Relaxed structures: Cmc21 Rb2S3(100) on Fd-3m Si(110)

1 cell of Rb2S3(100) on 4 of Si(110), with [001] along [1-10]; the film is strained by +4.8% and +0.5% in the plane and −2.1% along its normal. The learned potential PET-MAD placed the film on the substrate, for up to three pairs of terminations. DFT then relaxed up to 6 Å on each side of the interface, with the rest of the substrate held and the rest of the film rigid, and the same atoms of each slab alone.

The interface (8 H, 20 Rb, 30 S and 96 Si atoms), relaxed in r2SCAN+rVV10:
154
Lattice="7.6806 0 0 0 10.862 0 0 0 56" pbc="T T F"
H 0.008 2.223 7.137
H 3.848 2.223 7.137
H 1.932 4.58 7.137
H 5.772 4.58 7.137
H 0.008 7.654 7.137
H 3.848 7.654 7.137
H 1.932 10.011 7.137
H 5.772 10.011 7.137
Si 1.927 0.02 8.352
Si 5.768 0.02 8.352
Si 0.008 1.355 8.353
Si 3.849 1.355 8.353
Si 1.927 5.451 8.352
Si 5.768 5.451 8.352
Si 0.008 6.786 8.353
Si 3.849 6.786 8.353
Si 0.006 2.723 10.253
Si 3.846 2.723 10.253
Si 1.927 4.077 10.252
Si 5.767 4.077 10.252
Si 0.006 8.154 10.253
Si 3.846 8.154 10.253
Si 1.927 9.508 10.252
Si 5.767 9.508 10.252
Si 1.922 0.004 12.167
Si 5.763 0.004 12.167
Si 0.004 1.359 12.165
Si 3.844 1.359 12.165
Si 1.922 5.435 12.167
Si 5.763 5.435 12.167
Si 0.004 6.79 12.165
Si 3.844 6.79 12.165
Si 0 2.716 14.08
Si 3.84 2.716 14.08
Si 1.92 4.073 14.08
Si 5.76 4.073 14.08
Si 0 8.146 14.08
Si 3.84 8.146 14.08
Si 1.92 9.504 14.08
Si 5.76 9.504 14.08
Si 1.92 0 16
Si 5.76 0 16
Si 0 1.358 16
Si 3.84 1.358 16
Si 1.92 5.431 16
Si 5.76 5.431 16
Si 0 6.789 16
Si 3.84 6.789 16
Si 0 2.716 17.92
Si 3.84 2.716 17.92
Si 1.92 4.073 17.92
Si 5.76 4.073 17.92
Si 0 8.146 17.92
Si 3.84 8.146 17.92
Si 1.92 9.504 17.92
Si 5.76 9.504 17.92
Si 1.92 0 19.84
Si 5.76 0 19.84
Si 0 1.358 19.84
Si 3.84 1.358 19.84
Si 1.92 5.431 19.84
Si 5.76 5.431 19.84
Si 0 6.789 19.84
Si 3.84 6.789 19.84
Si 0 2.716 21.76
Si 3.84 2.716 21.76
Si 1.92 4.073 21.76
Si 5.76 4.073 21.76
Si 0 8.146 21.76
Si 3.84 8.146 21.76
Si 1.92 9.504 21.76
Si 5.76 9.504 21.76
Si 1.92 0 23.681
Si 5.76 0 23.681
Si 0 1.358 23.681
Si 3.84 1.358 23.681
Si 1.92 5.431 23.681
Si 5.76 5.431 23.681
Si 0 6.789 23.681
Si 3.84 6.789 23.681
Si 3.832 8.198 25.53
Si 3.837 2.699 25.623
Si 1.922 4.081 25.625
Si 5.763 4.055 25.608
Si -0.001 8.161 25.604
Si 1.923 9.53 25.612
Si 5.755 9.512 25.604
Si 0.013 2.676 25.656
Si 0.021 1.138 27.496
Si 1.944 5.524 27.503
Si 5.664 5.574 27.456
Si 3.791 6.938 27.469
Si 3.892 1.374 27.577
Si 7.672 6.796 27.563
Si 1.996 10.78 27.612
Si 5.74 10.762 27.589
Si 7.587 2.909 28.946
Si 5.452 3.784 28.857
Si 1.964 3.914 29.147
Si 0.042 8.582 29.054
Si 3.854 8.294 29.368
Si 3.761 2.474 29.695
Si 1.974 9.695 29.73
Si 5.777 9.664 29.696
S 0.551 3.761 30.867
S 3.716 6.664 30.881
Rb 0.523 0.851 32.519
S 2.496 7.32 32.504
Rb 6.694 6.274 32.585
Rb 2.967 4.058 32.936
Rb 4.487 10.025 32.861
S 6.006 3.098 33.331
S 3.609 7.1 34.226
S 7.634 3.742 34.478
S 7.337 9.014 34.558
S 3.125 1.331 34.658
Rb 6.434 1.064 36.138
Rb 4.743 4.29 36.239
S 6.158 8.581 36.241
S 2.163 2.018 36.375
Rb 0.825 6.223 36.36
Rb 2.524 9.569 36.392
S 3.471 1.602 37.952
S 7.307 8.953 37.956
S 7.313 3.523 38.259
S 3.464 7.032 38.258
Rb 0.839 0.706 39.933
S 6.152 3.063 39.931
Rb 2.578 4.181 39.931
Rb 6.424 6.373 39.933
S 2.303 7.488 39.932
Rb 4.67 9.845 39.93
S 7.307 3.522 41.608
S 3.471 7.033 41.603
S 3.464 1.601 41.909
S 7.313 8.954 41.91
Rb 6.424 0.942 43.584
S 2.303 2.057 43.584
Rb 4.67 4.414 43.581
Rb 0.839 6.137 43.584
S 6.152 8.494 43.582
Rb 2.578 9.612 43.583
S 3.48 1.652 45.28
S 7.32 8.905 45.283
S 7.347 3.55 45.485
S 3.5 7.004 45.489
Rb 0.816 0.724 47.02
Rb 4.653 9.829 47.012
S 6.251 2.988 47.179
S 2.404 7.563 47.185
Rb 2.761 4.317 47.502
Rb 6.606 6.235 47.502
S 7.475 3.22 48.824
S 3.639 7.345 48.824

The strained slab of Cmc21 Rb2S3(100) alone (20 Rb and 30 S atoms), relaxed in r2SCAN+rVV10:
50
Lattice="7.6806 0 0 0 10.862 0 0 0 32" pbc="T T F"
S 7.474 3.237 7.128
S 3.633 7.297 7.129
Rb 2.771 4.304 8.433
Rb 6.619 6.232 8.43
S 6.247 3.003 8.772
S 2.404 7.535 8.77
Rb 0.821 0.737 8.926
Rb 4.657 9.799 8.929
S 7.358 3.568 10.466
S 3.51 6.972 10.467
S 3.514 1.614 10.654
S 7.352 8.925 10.656
S 2.295 2.002 12.324
Rb 4.637 4.388 12.336
Rb 0.795 6.15 12.34
S 6.133 8.537 12.326
Rb 6.436 0.972 12.381
Rb 2.589 9.566 12.383
S 3.457 1.593 14.018
S 7.292 8.943 14.022
S 7.299 3.513 14.325
S 3.45 7.022 14.324
Rb 0.824 0.696 15.999
S 6.138 3.053 15.997
Rb 2.563 4.171 15.998
Rb 6.41 6.363 15.999
S 2.289 7.478 15.999
Rb 4.656 9.835 15.996
S 7.292 3.512 17.674
S 3.457 7.024 17.669
S 3.45 1.591 17.976
S 7.299 8.944 17.976
S 2.289 2.047 19.65
Rb 4.656 4.404 19.648
S 6.138 8.485 19.649
Rb 2.563 9.602 19.649
Rb 6.41 0.932 19.65
Rb 0.824 6.127 19.651
S 3.466 1.642 21.347
S 7.306 8.895 21.349
S 7.333 3.54 21.551
S 3.486 6.994 21.555
Rb 0.802 0.714 23.087
Rb 4.639 9.819 23.078
S 6.237 2.978 23.245
S 2.39 7.553 23.252
Rb 2.746 4.307 23.568
Rb 6.592 6.225 23.568
S 7.46 3.21 24.891
S 3.625 7.335 24.89
